Relaxed structures: Cmcm CsCuO(110) on Pbcn BiVO4(001)

2 cells of CsCuO(110) on 1 of BiVO4(001), with [001] along [100]; the film is strained by +2.0% and +0.6% in the plane and −0.1% along its normal. The learned potential PET-MAD placed the film on the substrate, for up to three pairs of terminations. DFT then relaxed up to 6 Å on each side of the interface, with the rest of the substrate held and the rest of the film rigid, and the same atoms of each slab alone.

The interface (14 Bi, 20 Cs, 20 Cu, 76 O and 14 V atoms), relaxed in r2SCAN+rVV10:
144
Lattice="5.0138 0 0 0 11.925 0 0 0 57.6" pbc="T T F"
O 0.518 3.656 6.673
O 1.986 9.62 6.674
O 4.021 5.944 6.993
O 3.493 11.914 6.997
V 4.989 4.732 7.759
V 2.53 10.696 7.759
Bi 4.909 1.335 7.969
Bi 2.611 7.294 7.967
O 1.387 5.548 8.573
O 1.118 11.508 8.578
O 4.153 3.76 8.927
O 3.367 9.725 8.927
O 1.723 2.328 9.458
O 0.782 8.289 9.457
O 3.84 0.531 9.698
O 3.684 6.488 9.694
Bi 2.537 4.543 10.441
Bi 4.986 10.506 10.437
V 2.498 1.334 10.566
V 0.007 7.296 10.565
O 1.264 0.426 11.389
O 1.243 6.39 11.388
O 3.213 2.396 11.647
O 4.304 8.357 11.644
O 0.726 3.663 12.053
O 1.78 9.624 12.054
O 3.735 5.558 12.266
O 3.786 11.52 12.266
Bi 0 1.413 13.142
V 0 4.702 13.142
Bi 2.507 7.375 13.142
V 2.507 10.665 13.142
O 1.279 5.558 14.018
O 1.228 11.52 14.018
O 4.276 3.655 14.242
O 3.244 9.617 14.242
O 1.769 2.308 14.67
O 0.737 8.27 14.67
O 3.786 0.405 14.894
O 3.735 6.367 14.894
V 2.507 1.26 15.77
Bi 2.507 4.55 15.77
V 0 7.223 15.77
Bi 0 10.512 15.77
O 1.228 0.405 16.646
O 1.279 6.367 16.646
O 3.244 2.308 16.871
O 4.276 8.27 16.871
O 0.737 3.655 17.298
O 1.769 9.617 17.298
O 3.735 5.558 17.522
O 3.786 11.52 17.522
Bi 0 1.413 18.399
V 0 4.702 18.399
Bi 2.507 7.375 18.399
V 2.507 10.665 18.399
O 1.274 5.559 19.311
O 1.234 11.522 19.312
O 4.277 3.658 19.494
O 3.244 9.621 19.494
O 1.806 2.375 19.913
O 0.7 8.337 19.913
O 3.766 0.386 20.15
O 3.755 6.348 20.15
V 2.514 1.282 20.98
Bi 2.503 4.526 21.034
V 5.006 7.245 20.98
Bi 0.003 10.489 21.035
O 1.153 0.511 21.859
O 1.353 6.473 21.86
O 3.325 2.28 22.102
O 4.194 8.243 22.102
O 0.848 3.697 22.662
O 1.657 9.661 22.663
O 3.675 5.572 22.929
O 3.845 11.534 22.929
Bi 0.032 1.403 23.485
Bi 2.474 7.365 23.486
V 0.025 4.75 23.77
V 2.48 10.713 23.77
O 1.055 5.88 24.545
O 1.452 11.843 24.546
O 4.429 3.71 24.896
O 3.09 9.673 24.896
Cs 1.912 3.579 26.758
Cs 0.592 9.536 26.76
O 3.587 1.661 28.112
O 3.909 7.624 28.106
Cu 2.331 0.511 28.664
Cu 4.848 0.53 28.668
Cu 0.151 6.475 28.661
Cu 2.648 6.495 28.666
O 1.409 5.327 29.269
O 1.074 11.286 29.269
Cs 3.953 3.652 30.195
Cs 3.545 9.613 30.194
Cs 1.242 0.296 32.151
Cs 1.242 6.259 32.151
O 3.743 4.57 33.042
O 3.743 10.532 33.042
Cu 2.494 3.479 33.772
Cu 5 3.485 33.771
Cu 2.494 9.441 33.772
Cu 5 9.448 33.771
O 1.239 2.396 34.501
O 1.239 8.358 34.501
Cs 3.748 0.695 35.397
Cs 3.748 6.657 35.397
Cs 1.242 3.359 37.323
Cs 1.242 9.321 37.323
O 3.743 1.67 38.215
O 3.743 7.632 38.215
Cu 2.494 0.579 38.945
Cu 5 0.586 38.943
Cu 2.494 6.542 38.945
Cu 5 6.548 38.943
O 1.239 5.458 39.673
O 1.239 11.421 39.673
Cs 3.748 3.757 40.57
Cs 3.748 9.72 40.57
Cs 1.242 0.459 42.496
Cs 1.242 6.421 42.496
O 3.743 4.733 43.387
O 3.743 10.695 43.387
Cu 2.494 3.642 44.117
Cu 5 3.648 44.115
Cu 2.494 9.604 44.117
Cu 5 9.611 44.115
O 1.239 2.559 44.846
O 1.239 8.521 44.846
Cs 3.748 0.857 45.742
Cs 3.748 6.82 45.742
Cs 1.239 3.479 47.651
Cs 1.239 9.441 47.651
O 3.737 1.86 48.677
O 3.737 7.823 48.677
Cu 2.483 0.685 49.284
Cu 4.997 0.688 49.279
Cu 2.483 6.647 49.284
Cu 4.997 6.65 49.279
O 1.232 5.478 49.88
O 1.232 11.44 49.88
Cs 3.75 3.879 50.854
Cs 3.75 9.842 50.854

The strained slab of Cmcm CsCuO(110) alone (20 Cs, 20 Cu and 20 O atoms), relaxed in r2SCAN+rVV10:
60
Lattice="5.0138 0 0 0 11.925 0 0 0 38.4" pbc="T T F"
Cs 1.245 3.211 7.344
Cs 1.244 9.174 7.351
O 3.75 1.601 8.281
O 3.748 7.564 8.286
Cu 2.501 0.43 8.874
Cu 4.999 0.43 8.874
Cu 2.498 6.39 8.875
Cu 4.997 6.39 8.874
O 1.241 5.218 9.475
O 1.243 11.185 9.479
Cs 3.748 3.583 10.508
Cs 3.757 9.548 10.509
Cs 1.239 0.234 12.416
Cs 1.239 6.196 12.416
O 3.741 4.507 13.307
O 3.741 10.47 13.307
Cu 2.491 3.417 14.037
Cu 4.997 3.423 14.036
Cu 2.491 9.379 14.037
Cu 4.997 9.385 14.036
O 1.237 2.333 14.766
O 1.237 8.296 14.766
Cs 3.746 0.632 15.662
Cs 3.746 6.595 15.662
Cs 1.239 3.296 17.588
Cs 1.239 9.259 17.588
O 3.741 1.607 18.48
O 3.741 7.57 18.48
Cu 2.491 0.517 19.21
Cu 4.997 0.523 19.208
Cu 2.491 6.479 19.21
Cu 4.997 6.486 19.208
O 1.237 5.396 19.939
O 1.237 11.358 19.939
Cs 3.746 3.695 20.835
Cs 3.746 9.657 20.835
Cs 1.239 0.397 22.761
Cs 1.239 6.359 22.761
O 3.741 4.67 23.652
O 3.741 10.633 23.652
Cu 2.491 3.579 24.382
Cu 4.997 3.586 24.38
Cu 2.491 9.542 24.382
Cu 4.997 9.548 24.38
O 1.237 2.496 25.111
O 1.237 8.459 25.111
Cs 3.746 0.795 26.007
Cs 3.746 6.757 26.007
Cs 1.237 3.416 27.916
Cs 1.237 9.379 27.916
O 3.734 1.798 28.942
O 3.734 7.76 28.942
Cu 2.48 0.623 29.549
Cu 4.994 0.625 29.544
Cu 2.48 6.585 29.549
Cu 4.994 6.588 29.544
O 1.23 5.415 30.145
O 1.23 11.378 30.145
Cs 3.748 3.817 31.119
Cs 3.748 9.779 31.119
